Relaxed surfaces of HfMoN2 (Pnma)

Miller indices refer to the conventional cell with roughly a = 5.5 Å, b = 3.0 Å, c = 10.6 Å. A slab's termination, or an adsorbate's site, needn't be the most stable one. Unless it was free, the lattice is the bulk crystal's, which may come from another functional.

A (101) slab (8 Hf, 8 Mo and 16 N atoms), relaxed in RPBE:
32
Lattice="3.057 0 0 0 11.9286 0 0 0 25.3917" pbc="T T F"
Hf 0.764 5.313 7.826
N 2.293 6.86 8.165
N 2.293 4.037 8.767
N 2.293 9.925 8.893
Hf 0.764 8.214 9.122
Mo 0.764 11.341 9.512
N 0.764 1.408 9.801
Mo 0.764 3.441 10.157
Mo 2.293 5.737 10.193
N 2.293 7.853 10.801
Mo 2.293 10.012 11.082
Hf 2.293 1.17 11.476
N 0.764 5.293 11.606
N 0.764 11.387 11.614
N 0.764 2.641 12.237
Hf 0.764 7.693 12.502
Hf 2.293 4.235 12.89
N 2.293 9.288 13.155
N 2.293 0.542 13.778
N 2.293 6.635 13.786
Hf 0.764 10.759 13.916
Mo 0.764 1.917 14.31
N 0.764 4.076 14.59
Mo 0.764 6.191 15.199
Mo 2.293 8.488 15.235
N 2.293 10.52 15.59
Mo 2.293 0.588 15.879
Hf 2.293 3.714 16.27
N 0.764 2.003 16.498
N 0.764 7.892 16.625
N 0.764 5.069 17.227
Hf 2.293 6.616 17.566

A (101) slab with H added as an adsorbate (1 H, 16 Hf, 16 Mo and 32 N atoms), relaxed in RPBE with the first 44 atoms held:
65
Lattice="6.1139 0 0 0 11.9286 0 0 0 25.3917" pbc="T T F"
Hf 0.764 5.313 6.576
Hf 3.821 5.313 6.576
N 2.293 6.86 6.915
N 5.35 6.86 6.915
N 2.293 4.037 7.517
N 5.35 4.037 7.517
N 2.293 9.925 7.643
N 5.35 9.925 7.643
Hf 0.764 8.214 7.872
Hf 3.821 8.214 7.872
Mo 0.764 11.341 8.262
Mo 3.821 11.341 8.262
N 0.764 1.408 8.551
N 3.821 1.408 8.551
Mo 0.764 3.441 8.907
Mo 3.821 3.441 8.907
Mo 2.293 5.737 8.943
Mo 5.35 5.737 8.943
N 2.293 7.853 9.551
N 5.35 7.853 9.551
Mo 2.293 10.012 9.832
Mo 5.35 10.012 9.832
Hf 2.293 1.17 10.226
Hf 5.35 1.17 10.226
N 0.764 5.293 10.356
N 3.821 5.293 10.356
N 0.764 11.387 10.364
N 3.821 11.387 10.364
N 0.764 2.641 10.987
N 3.821 2.641 10.987
Hf 0.764 7.693 11.252
Hf 3.821 7.693 11.252
Hf 2.293 4.235 11.64
Hf 5.35 4.235 11.64
N 2.293 9.288 11.905
N 5.35 9.288 11.905
N 2.293 0.542 12.528
N 5.35 0.542 12.528
N 2.293 6.635 12.536
N 5.35 6.635 12.536
Hf 0.764 10.759 12.666
Hf 3.821 10.759 12.666
Mo 0.764 1.917 13.06
Mo 3.821 1.917 13.06
N 0.764 4.064 13.326
N 3.821 4.08 13.338
Mo 3.821 6.213 13.933
Mo 0.764 6.183 13.987
Mo 2.29 8.46 13.967
Mo 5.352 8.46 13.967
N 2.293 10.524 14.334
N 5.35 10.524 14.334
Mo 2.291 0.587 14.627
Mo 5.352 0.587 14.627
Hf 2.291 3.728 15.02
Hf 5.351 3.728 15.02
N 0.764 2.006 15.249
N 3.821 2.006 15.248
N 0.764 7.88 15.347
N 3.821 7.836 15.395
N 0.764 5.046 15.934
N 3.821 5.095 15.977
Hf 2.261 6.619 16.4
Hf 5.381 6.619 16.4
H 0.765 6.874 17.814

A (101) slab with H added as an adsorbate (1 H, 16 Hf, 16 Mo and 32 N atoms), relaxed in RPBE with the first 44 atoms held:
65
Lattice="6.1139 0 0 0 11.9286 0 0 0 25.3917" pbc="T T F"
Hf 0.764 5.313 6.576
Hf 3.821 5.313 6.576
N 2.293 6.86 6.915
N 5.35 6.86 6.915
N 2.293 4.037 7.517
N 5.35 4.037 7.517
N 2.293 9.925 7.643
N 5.35 9.925 7.643
Hf 0.764 8.214 7.872
Hf 3.821 8.214 7.872
Mo 0.764 11.341 8.262
Mo 3.821 11.341 8.262
N 0.764 1.408 8.551
N 3.821 1.408 8.551
Mo 0.764 3.441 8.907
Mo 3.821 3.441 8.907
Mo 2.293 5.737 8.943
Mo 5.35 5.737 8.943
N 2.293 7.853 9.551
N 5.35 7.853 9.551
Mo 2.293 10.012 9.832
Mo 5.35 10.012 9.832
Hf 2.293 1.17 10.226
Hf 5.35 1.17 10.226
N 0.764 5.293 10.356
N 3.821 5.293 10.356
N 0.764 11.387 10.364
N 3.821 11.387 10.364
N 0.764 2.641 10.987
N 3.821 2.641 10.987
Hf 0.764 7.693 11.252
Hf 3.821 7.693 11.252
Hf 2.293 4.235 11.64
Hf 5.35 4.235 11.64
N 2.293 9.288 11.905
N 5.35 9.288 11.905
N 2.293 0.542 12.528
N 5.35 0.542 12.528
N 2.293 6.635 12.536
N 5.35 6.635 12.536
Hf 0.764 10.759 12.666
Hf 3.821 10.759 12.666
Mo 0.764 1.917 13.06
Mo 3.821 1.917 13.06
N 0.763 4.064 13.336
N 3.822 4.064 13.336
Mo 0.755 6.161 13.961
Mo 3.83 6.161 13.961
Mo 2.293 8.481 13.987
Mo 5.35 8.487 13.973
N 2.293 10.513 14.338
N 5.35 10.519 14.341
Mo 2.293 0.585 14.631
Mo 5.35 0.583 14.63
Hf 2.293 3.715 15.025
Hf 5.35 3.705 15.019
N 0.765 2 15.252
N 3.821 2 15.252
N 0.775 7.877 15.369
N 3.81 7.877 15.369
N 0.773 5.08 15.965
N 3.812 5.08 15.965
Hf 5.35 6.618 16.268
Hf 2.293 6.647 16.388
H 2.293 6.948 18.281

A (011) slab (12 Hf, 12 Mo and 24 N atoms), relaxed in RPBE:
48
Lattice="5.5194 0 0 0 11.0079 0 0 0 23.2344" pbc="T T F"
Hf 2.995 4.485 7.73
Hf 5.284 9.989 7.73
N 1.337 0.243 7.945
N 1.422 5.747 7.945
Mo 3.109 1.202 8.434
Mo 5.17 6.706 8.434
N 4.593 2.743 8.648
N 3.686 8.247 8.648
N 1.947 2.978 8.692
N 0.812 8.482 8.692
Mo 0.296 4.307 9.122
Mo 2.464 9.811 9.122
N 3.901 5.341 9.445
N 4.378 10.845 9.445
Hf 0.501 1.429 9.681
Hf 2.258 6.932 9.681
Hf 3.248 3.352 10.518
Hf 5.031 8.856 10.518
N 1.512 4.864 10.873
N 1.248 10.368 10.873
Mo 3.145 0.317 11.164
Mo 5.134 5.821 11.164
N 4.675 1.823 11.605
N 1.916 1.983 11.63
N 3.604 7.327 11.605
N 0.844 7.487 11.63
Mo 0.385 3.489 12.071
Mo 2.374 8.993 12.071
N 4.007 4.446 12.362
N 4.272 9.95 12.362
Hf 0.488 0.454 12.716
Hf 2.272 5.958 12.716
Hf 3.261 2.378 13.554
Hf 5.018 7.882 13.554
N 1.618 3.969 13.789
N 1.142 9.473 13.789
Mo 5.223 5.003 14.112
Mo 3.056 10.507 14.112
N 4.707 0.828 14.542
N 3.572 6.332 14.542
N 1.834 1.063 14.587
N 0.926 6.567 14.587
Mo 0.349 2.605 14.801
Mo 2.41 8.108 14.801
N 4.097 3.563 15.289
N 4.182 9.067 15.289
Hf 2.524 4.825 15.505
Hf 0.236 10.329 15.505

A (011) slab with H added as an adsorbate (1 H, 12 Hf, 12 Mo and 24 N atoms), relaxed in RPBE with the first 28 atoms held:
49
Lattice="5.5194 0 0 0 11.0079 0 0 0 23.2344" pbc="T T F"
Hf 2.995 4.485 6.48
Hf 5.284 9.989 6.48
N 1.337 0.243 6.695
N 1.422 5.747 6.695
Mo 3.109 1.202 7.184
Mo 5.17 6.706 7.184
N 4.593 2.743 7.398
N 1.947 2.978 7.442
N 3.686 8.247 7.398
N 0.812 8.482 7.442
Mo 0.296 4.307 7.872
Mo 2.464 9.811 7.872
N 3.901 5.341 8.195
N 4.378 10.845 8.195
Hf 0.501 1.429 8.431
Hf 2.258 6.932 8.431
Hf 3.248 3.352 9.268
Hf 5.031 8.856 9.268
N 1.512 4.864 9.623
N 1.248 10.368 9.623
Mo 3.145 0.317 9.914
Mo 5.134 5.821 9.914
N 4.675 1.823 10.355
N 1.916 1.983 10.38
N 3.604 7.327 10.355
N 0.844 7.487 10.38
Mo 0.385 3.489 10.821
Mo 2.374 8.993 10.821
N 4.007 4.448 11.111
N 4.266 9.95 11.112
Hf 0.479 0.439 11.484
Hf 2.275 5.959 11.461
Hf 3.264 2.377 12.296
Hf 5.025 7.901 12.288
N 1.616 3.986 12.54
N 1.148 9.476 12.538
Mo 3.035 10.527 12.846
Mo 5.225 5.022 12.856
N 4.675 0.867 13.298
N 1.81 1.077 13.309
N 3.566 6.336 13.293
N 0.921 6.588 13.338
Mo 0.345 2.625 13.543
Mo 2.397 8.111 13.53
N 4.108 3.582 14.027
N 4.132 9.069 13.978
Hf 2.532 4.827 14.258
Hf 0.168 10.381 14.355
H 0.445 10.749 16.193

A (011) slab with H added as an adsorbate (1 H, 12 Hf, 12 Mo and 24 N atoms), relaxed in RPBE with the first 28 atoms held:
49
Lattice="5.5194 0 0 0 11.0079 0 0 0 23.2344" pbc="T T F"
Hf 2.995 4.485 6.48
Hf 5.284 9.989 6.48
N 1.337 0.243 6.695
N 1.422 5.747 6.695
Mo 3.109 1.202 7.184
Mo 5.17 6.706 7.184
N 4.593 2.743 7.398
N 1.947 2.978 7.442
N 3.686 8.247 7.398
N 0.812 8.482 7.442
Mo 0.296 4.307 7.872
Mo 2.464 9.811 7.872
N 3.901 5.341 8.195
N 4.378 10.845 8.195
Hf 0.501 1.429 8.431
Hf 2.258 6.932 8.431
Hf 3.248 3.352 9.268
Hf 5.031 8.856 9.268
N 1.512 4.864 9.623
N 1.248 10.368 9.623
Mo 3.145 0.317 9.914
Mo 5.134 5.821 9.914
N 4.675 1.823 10.355
N 1.916 1.983 10.38
N 3.604 7.327 10.355
N 0.844 7.487 10.38
Mo 0.385 3.489 10.821
Mo 2.374 8.993 10.821
N 3.998 4.448 11.117
N 4.28 9.95 11.111
Hf 0.505 0.455 11.462
Hf 2.253 5.986 11.471
Hf 3.268 2.406 12.316
Hf 5.019 7.898 12.319
N 1.593 3.972 12.544
N 1.154 9.475 12.542
Mo 5.179 5.005 12.812
Mo 3.064 10.506 12.853
N 4.721 0.854 13.254
N 1.845 1.039 13.344
N 3.571 6.367 13.278
N 0.903 6.548 13.322
Mo 0.345 2.573 13.612
Mo 2.426 8.118 13.553
N 4.089 3.589 14.075
N 4.196 9.101 14.056
Hf 2.503 4.804 14.245
Hf 0.256 10.365 14.254
H 1.112 3.486 15.081

A (114) slab (24 Hf, 24 Mo and 48 N atoms), relaxed in r2SCAN:
96
Lattice="6.2601 0 0 -0.4148 14.8859 0 0 0 27.7754" pbc="T T F"
N 5.294 10.087 7.758
N 5.893 6.001 8.376
Hf 6.011 8.202 8.382
N 1.619 9.354 8.666
Hf 3.503 10.498 8.804
Mo 5.969 3.869 9.002
Mo 0.23 10.894 9.118
N 2.017 12.214 9.263
N 4.836 12.329 9.263
N 4.069 8.246 9.44
Mo 0.266 13.411 9.547
Mo 1.123 5.705 9.757
Hf 3.459 13.899 9.79
N 5.755 0.221 9.94
N 1.445 3.696 10.122
N 4.334 3.871 10.117
Hf 4.509 6.192 10.052
Hf 1.385 1.54 10.311
N 0.21 7.486 10.464
Hf 2.131 8.544 10.559
Mo 4.629 1.778 10.665
N 3.413 10.358 11.024
N 1.449 14.245 10.994
Mo 5.119 9.025 11.06
N 2.559 6.342 11.194
N 0.593 10.284 11.207
Mo 5.153 11.586 11.227
Mo 6.012 3.837 11.492
Hf 1.903 12.032 11.551
Hf 2.998 4.227 11.806
N 3.816 13.208 11.799
N 2.885 1.972 11.943
N 0.066 1.838 12.059
N 4.952 5.516 12.248
Hf 5.791 14.457 12.153
Hf 0.605 6.668 12.485
Mo 2.72 14.817 12.583
Mo 3.622 7.076 12.852
N 1.942 8.452 12.893
N -0.045 12.357 12.873
N 1.076 4.418 13.082
N 5.374 8.357 13.062
Mo 3.669 9.67 13.091
Mo 4.569 1.964 13.29
Hf 0.477 10.159 13.466
N 2.373 11.303 13.685
N 1.424 0.079 13.848
Hf 1.556 2.37 13.784
N 4.421 14.807 13.927
Hf 4.289 12.516 13.991
N 3.472 3.583 14.09
Hf 5.368 4.727 14.309
Mo 1.277 12.922 14.486
Mo 2.176 5.216 14.684
N 0.472 6.529 14.713
N 4.769 10.468 14.693
N 5.891 2.528 14.902
N 3.903 6.434 14.883
Mo 2.223 7.81 14.924
Mo 3.125 0.069 15.192
Hf 5.24 8.218 15.29
N 0.893 9.37 15.527
Hf 0.055 0.429 15.622
N 5.78 13.048 15.716
N 2.96 12.914 15.832
N 2.029 1.678 15.976
Hf 2.847 10.659 15.969
Hf 3.942 2.854 16.224
Mo -0.166 11.049 16.283
Mo 0.693 3.3 16.548
N 5.252 4.602 16.568
N 3.287 8.544 16.581
Mo 0.727 5.861 16.716
N 4.397 0.64 16.781
N 2.432 4.528 16.751
Mo 1.217 13.108 17.11
Hf 3.715 6.342 17.216
N 5.636 7.4 17.312
Hf 4.46 13.346 17.464
Hf 1.337 8.694 17.723
N 1.511 11.015 17.658
N 4.4 11.19 17.653
N 0.091 14.664 17.836
Hf 2.387 0.987 17.986
Mo 4.722 9.181 18.019
Mo 5.579 1.475 18.228
N 1.776 6.639 18.335
N 1.01 2.556 18.512
N 3.828 2.672 18.512
Mo 5.615 3.992 18.657
Mo -0.123 11.016 18.773
Hf 2.342 4.388 18.971
N 4.227 5.532 19.11
Hf -0.166 6.684 19.393
N -0.048 8.885 19.4
N 0.551 4.799 20.017

A (112) slab (20 Hf, 20 Mo and 40 N atoms), relaxed in r2SCAN:
80
Lattice="6.2601 0 0 2.9227 11.7234 0 0 0 26.6913" pbc="T T F"
N 6.092 1.149 7.63
N 7.098 4.121 7.767
N 7.208 9.566 8.337
Hf 2.888 10.969 8.351
Mo 2.151 7.788 8.521
Hf 1.279 2.308 8.605
N 3.875 6.544 8.584
N 6.732 6.656 8.575
Hf 5.338 8.329 8.591
Mo 4.427 1.645 8.657
Hf 5.338 4.902 8.692
Mo 6.032 11.243 8.72
N 3.537 3.508 8.776
Mo 2.078 5.194 8.852
N 3.334 8.981 9.646
N 1.393 0.085 9.775
N 4.842 0.006 9.905
N 5.909 2.745 9.994
Hf 7.669 9.602 10.648
Mo 7.042 6.546 10.677
N 5.703 8.267 10.7
N 5.29 5.304 10.83
Hf 3.782 7.064 10.841
Mo 3.064 0.511 11.045
Hf 3.92 3.417 10.99
N 2.472 5.248 11.02
Mo 4.579 10.033 10.992
Hf 6.364 1.056 11.315
N 2.033 2.316 11.319
Mo 6.979 4.022 11.258
N 8.096 7.787 11.987
N 2.866 10.61 12.113
N 6.295 10.493 12.249
N 4.429 1.562 12.374
Mo 5.556 5.306 12.992
Hf 6.192 8.316 13.006
N 4.237 7.029 13.073
Hf 2.328 5.858 13.235
N 3.823 4.079 13.259
Mo 3.162 8.835 13.301
N 7.236 4.055 13.433
Mo 4.559 11.023 13.39
Hf 2.471 2.277 13.456
N 0.562 1.105 13.619
Mo 5.503 2.828 13.699
Hf 7.79 11.542 13.685
N 6.63 6.572 14.317
N 7.686 9.365 14.443
N 4.855 9.248 14.579
N 2.963 0.347 14.705
Mo 4.08 4.112 15.434
N 2.766 5.818 15.372
Hf 4.695 7.078 15.376
Mo 7.995 7.624 15.646
N 2.326 2.886 15.671
Hf 7.139 4.717 15.702
Mo 3.143 9.824 15.699
Hf 1.017 1.071 15.85
N 5.769 2.83 15.861
Mo 4.017 1.588 16.014
Hf 6.313 10.255 16.044
N 8.278 11.591 15.991
N 5.15 5.389 16.697
N 6.217 8.128 16.787
N 3.405 8.049 16.916
N 4.388 10.877 17.045
Mo 2.721 2.941 17.84
N 1.262 4.626 17.916
Hf 5.721 3.232 17.999
Mo 6.632 6.489 18.034
Mo 7.949 8.615 17.971
N 4.327 1.478 18.117
N 0.924 1.59 18.107
Hf 3.52 5.826 18.086
Hf 8.643 11.529 18.101
Mo 2.648 0.347 18.171
Hf 4.833 8.889 18.34
N 6.774 10.291 18.355
N 3.961 4.013 18.925
N 4.967 6.985 19.061

A (213) slab (24 Hf, 24 Mo and 48 N atoms), relaxed in r2SCAN:
96
Lattice="8.1629 0 0 -1.4388 12.104 0 0 0 25.4342" pbc="T T F"
Hf 5.327 10.394 7.755
N -0.94 11.351 7.816
N 2.784 2.055 7.937
N 6.278 8.489 7.866
N 3.156 11.102 8.009
Mo 7.672 1.139 8.152
Mo -0.14 9.465 8.3
Hf 6.548 4.126 8.354
Hf 2.776 0.046 8.465
N 5.878 1.966 8.601
Mo 1.089 2.926 8.623
N 4.436 4.78 8.631
N 0.41 4.94 8.635
Mo -0.603 6.967 8.648
N 1.354 7.843 8.758
Hf 2.5 5.906 9.183
Hf 4.009 2.853 9.346
Hf 2.844 9.309 9.286
N 3.994 7.434 9.571
Mo 5.488 0.06 9.753
N 0.792 1.22 9.795
N 4.945 10.241 9.786
N 0.848 10.334 9.811
Mo 5.841 8.281 9.937
Mo 5.242 5.834 10.247
N 2.243 3.789 10.324
Hf -1.152 11.256 10.331
N 3.572 0.82 10.375
Mo 7.068 2.019 10.427
N 6.394 4.013 10.493
N 7.195 6.76 10.648
Hf 0.244 4.736 10.907
Hf 0.627 8.323 10.952
N 1.801 6.346 11.21
N 6.761 0.193 11.505
N 2.655 9.214 11.471
Mo 1.806 11.116 11.527
Hf 2.045 1.973 11.627
N 6.74 9.327 11.565
Mo 3.653 7.311 11.689
Mo 3.054 4.773 12.007
Mo 4.871 1.003 12.139
N -0.012 2.744 12.123
Hf 4.733 10.156 12.058
N -0.069 11.933 12.194
N 4.042 2.901 12.278
N 4.936 5.751 12.386
Hf 6.051 3.775 12.651
Hf 6.595 7.307 12.783
N -0.453 5.331 13.049
N 0.44 8.18 13.156
N 3.113 11.253 13.241
N 4.495 8.338 13.311
Mo -0.388 10.079 13.295
Hf 7.912 0.926 13.376
Mo 1.429 6.309 13.427
Mo 0.83 3.77 13.745
Hf 2.437 9.109 13.807
N 5.906 1.755 13.869
N 5.884 10.888 13.93
Mo 1.238 12.07 13.908
N 1.828 1.868 13.964
N 2.682 4.736 14.224
Hf 3.856 2.759 14.482
Hf 4.239 6.345 14.527
N 5.451 4.322 14.786
N 6.251 7.069 14.942
Mo 5.577 9.063 15.007
N 2.24 7.293 15.11
N 0.91 10.262 15.059
Hf 4.196 11.929 15.103
Mo 7.403 5.248 15.187
Mo 6.804 2.8 15.497
N 3.634 0.748 15.623
N 7.7 0.84 15.648
N 3.691 9.862 15.64
Mo -1.005 11.021 15.682
N 0.489 3.647 15.863
Hf 1.639 1.773 16.148
Hf 0.474 8.229 16.088
Hf 1.983 5.176 16.251
N 3.128 3.238 16.676
Mo 5.086 4.114 16.787
N 4.073 6.141 16.799
N 0.047 6.302 16.804
Mo 3.394 8.156 16.811
N 6.767 9.116 16.833
Hf 1.707 11.035 16.969
Mo 4.622 1.616 17.134
Hf 6.098 6.956 17.08
Mo 4.974 9.942 17.282
N -0.112 12.083 17.425
N 1.699 9.026 17.497
N 6.367 2.592 17.569
N 3.984 11.834 17.618
Hf 7.319 0.687 17.679

A (100) slab (8 Hf, 8 Mo and 16 N atoms), relaxed in r2SCAN:
32
Lattice="3.0246 0 0 0 10.4588 0 0 0 27.7199" pbc="T T F"
Hf 0.756 8.914 7.874
N 2.268 0.03 8.269
N 2.268 7.71 8.851
Mo 0.756 1.007 9.501
Mo 2.268 9.562 10.228
Hf 0.756 6.883 10.287
N 0.756 2.569 10.675
N 2.268 5.327 10.807
N 0.756 0.027 11.383
N 2.268 7.946 11.649
Mo 0.756 4.259 11.832
Hf 2.268 1.593 12.043
Mo 2.268 6.135 12.821
Hf 0.756 8.821 13.092
N 0.756 2.521 13.366
N 2.268 10.364 13.811
N 0.756 5.134 13.909
N 2.268 7.75 14.354
Hf 2.268 3.592 14.628
Mo 0.756 0.906 14.899
Hf 0.756 6.823 15.677
Mo 2.268 9.488 15.888
N 0.756 2.716 16.071
N 2.268 5.256 16.337
N 0.756 0.098 16.913
N 2.268 7.798 17.045
Hf 2.268 1.653 17.433
Mo 0.756 4.332 17.492
Mo 2.268 6.236 18.219
N 0.756 2.481 18.869
N 0.756 5.259 19.451
Hf 2.268 3.685 19.846

A (001) slab (4 Hf, 4 Mo and 8 N atoms), relaxed in r2SCAN with the first 6 atoms held:
16
Lattice="3.0246 0 0 0 5.481 0 0 0 24.8518" pbc="T T F"
N 2.268 4.618 11.031
N 2.268 1.877 11.166
Hf 0.756 3.232 12.122
Mo 2.268 0.385 12.729
N 0.756 1.54 13.741
N 2.268 3.941 13.685
Mo 0.756 2.368 7.681
N 2.268 1.22 8.472
N 0.756 4.164 8.548
Mo 2.268 3.117 9.5
Hf 0.756 0.392 9.905
Mo 0.756 5.073 14.608
Hf 2.268 2.224 15.393
N 0.756 3.604 16.268
N 0.756 0.87 16.39
Hf 2.268 4.959 17.034

A (115) slab (28 Hf, 28 Mo and 56 N atoms), relaxed in r2SCAN with the first 46 atoms held:
112
Lattice="6.2601 0 0 1.0465 16.8732 0 0 0 27.8278" pbc="T T F"
N 6.393 7.704 11.709
Hf 3.381 14.284 11.785
Hf 2.049 8.823 12.045
N 5.298 15.403 12.121
Mo 6.025 4.1 12.392
N 2.532 6.582 12.424
Mo 5.087 9.239 12.489
Hf 7.242 16.593 12.571
N 2.878 2.159 12.706
N 3.401 10.562 12.663
N 6.305 1.997 12.765
N 6.828 10.467 12.808
Hf 2.987 4.436 12.9
Mo 5.143 11.79 12.982
N 1.437 14.447 13.047
Mo 3.158 0.056 13.079
N 4.932 5.626 13.351
Hf 1.92 12.206 13.426
Hf 0.588 6.745 13.686
N 3.836 13.325 13.762
Mo 4.563 2.022 14.033
N 1.071 4.504 14.066
Mo 3.625 7.161 14.131
Hf 5.781 14.515 14.213
N 1.417 0.081 14.348
N 1.94 8.484 14.305
N 5.367 8.389 14.449
N 5.89 16.792 14.406
Hf 1.526 2.358 14.541
Mo 3.681 9.712 14.623
N 6.236 12.369 14.688
Mo 2.743 14.851 14.721
N 3.47 3.548 14.992
Hf 6.719 10.128 15.068
Hf 5.387 4.667 15.328
N 2.375 11.247 15.403
N 5.87 2.426 15.707
Mo 4.149 16.817 15.675
Mo 2.164 5.083 15.772
N 0.479 6.406 15.946
Hf 4.319 12.437 15.854
N 4.429 14.714 16.048
N 1.002 14.876 15.989
N 3.905 6.311 16.091
Hf 0.065 0.28 16.183
Mo 2.22 7.634 16.265
N 6.732 12.755 7.731
N 1.112 8.593 7.911
Hf 1.204 10.814 8.15
Mo 1.224 6.412 8.28
N 3.066 11.937 8.558
Hf 4.949 13.063 8.827
Mo 2.6 8.201 9.229
N 5.516 10.744 9.202
Mo 1.667 13.395 9.159
N 2.939 6.173 9.436
N 5.798 6.38 9.354
Hf 2.952 3.918 9.498
N 3.447 14.746 9.475
N 6.255 14.848 9.484
Hf 5.954 8.635 9.59
N 3.124 1.799 9.77
Mo 6.051 4.385 9.878
Mo 1.705 15.807 9.881
N 1.662 9.871 10.136
Hf 4.868 16.432 10.163
Hf 3.576 10.926 10.365
N 5.759 0.614 10.503
Mo 1.259 6.203 10.749
N 4.016 8.677 10.766
Mo 6.571 11.341 10.89
Hf 1.373 1.795 10.951
N 4.868 12.683 11.014
N 1.507 4.076 11.085
N 4.324 4.236 11.079
Hf 4.445 6.521 11.151
N 2.049 12.577 11.187
Mo 6.612 13.869 11.335
Mo 4.606 2.107 11.367
N 2.914 16.536 11.417
N 4.77 10.294 16.343
Mo 1.312 12.817 16.329
N 2.005 1.447 16.655
Hf 5.197 8.041 16.741
Hf 3.923 2.588 17.01
N 0.87 9.11 16.98
N 4.39 0.339 17.329
Mo 0.716 3.033 17.374
Mo 2.699 14.757 17.354
Hf 2.841 10.337 17.529
N 5.287 4.356 17.561
N 2.483 4.155 17.694
N 3.011 12.642 17.664
N 5.892 12.798 17.704
Hf 5.924 14.948 17.736
Mo 0.789 5.566 17.903
Mo 6.208 10.771 17.877
N 3.274 8.227 17.985
N 1.533 16.191 18.314
Hf 2.322 0.544 18.577
Hf 3.892 6.048 18.55
N 5.75 7.103 18.553
Mo 1.384 12.516 18.791
Mo 5.527 0.914 18.876
Hf 1.34 8.135 18.997
N 1.427 10.332 19.213
N 3.707 2.049 19.298
Mo 5.436 3.413 19.338
N 0.89 2.086 19.35
N 1.932 6.121 19.486
Hf 2.416 3.729 19.74
N 4.205 4.695 20.14

A (104) slab (20 Hf, 20 Mo and 40 N atoms), relaxed in r2SCAN with the first 32 atoms held:
80
Lattice="3.0246 0 0 0 24.2909 0 0 0 27.4774" pbc="T T F"
N 2.268 9.99 11.451
N 0.756 23.751 12.073
Mo 2.268 7.97 12.22
Hf 0.756 14.156 12.229
N 2.268 5.821 12.254
N 0.756 18.272 12.4
N 2.268 12.521 12.509
Mo 2.268 16.795 12.816
Hf 0.756 10.8 12.898
Hf 2.268 3.597 12.986
Mo 0.756 21.893 13.068
N 0.756 1.876 13.374
N 2.268 20.416 13.484
N 0.756 8.576 13.63
Hf 2.268 0.241 13.654
Mo 0.756 6.427 13.664
N 2.268 14.937 13.811
N 0.756 4.407 14.433
N 2.268 10.768 14.614
Mo 2.268 12.917 14.58
Hf 0.756 19.102 14.589
N 0.756 23.219 14.76
N 2.268 17.468 14.869
Mo 2.268 21.742 15.175
Hf 2.268 8.544 15.346
Hf 0.756 15.747 15.258
Mo 0.756 2.549 15.428
N 0.756 6.823 15.734
N 2.268 1.072 15.844
Hf 2.268 5.188 16.014
Mo 0.756 11.374 16.024
N 0.756 13.523 15.99
N 2.268 20.018 7.639
Mo 2.268 22.057 7.592
Hf 2.268 17.96 8.428
Mo 0.756 11.91 8.489
N 0.756 16.284 8.525
N 2.268 10.468 8.736
N 0.756 22.833 8.781
Hf 2.268 14.742 9.034
Mo 0.756 20.678 8.951
N 2.268 4.874 9.343
N 0.756 18.754 9.805
Hf 0.756 9.208 9.916
N 2.268 0.9 10.009
N 0.756 13.318 10.037
Mo 2.268 3.08 10.056
N 2.268 7.62 10.071
Hf 0.756 5.898 10.374
Mo 2.268 11.875 10.445
Hf 2.268 23.061 10.461
Mo 0.756 16.913 10.708
N 0.756 21.226 11.005
N 2.268 15.45 11.126
Mo 0.756 1.454 11.277
N 0.756 3.623 11.329
Hf 2.268 19.611 11.338
N 2.268 19.866 16.095
N 0.756 9.342 16.792
N 2.268 15.764 16.939
Mo 2.268 17.916 16.982
N 0.756 3.902 17.117
Hf 0.756 23.928 17.102
N 2.268 22.282 17.346
Mo 2.268 2.43 17.495
Hf 0.756 20.644 17.468
Mo 0.756 7.493 17.789
Hf 2.268 13.477 17.869
N 2.268 6.059 18.19
N 0.756 11.74 18.169
Mo 0.756 16.318 18.224
N 0.756 18.583 18.241
Hf 2.268 10.155 18.331
N 2.268 0.526 18.561
N 0.756 14.498 18.895
Hf 0.756 4.706 19.205
N 0.756 8.905 19.508
Hf 0.756 1.572 19.73
N 2.268 3.166 19.672
Mo 2.268 7.465 19.751
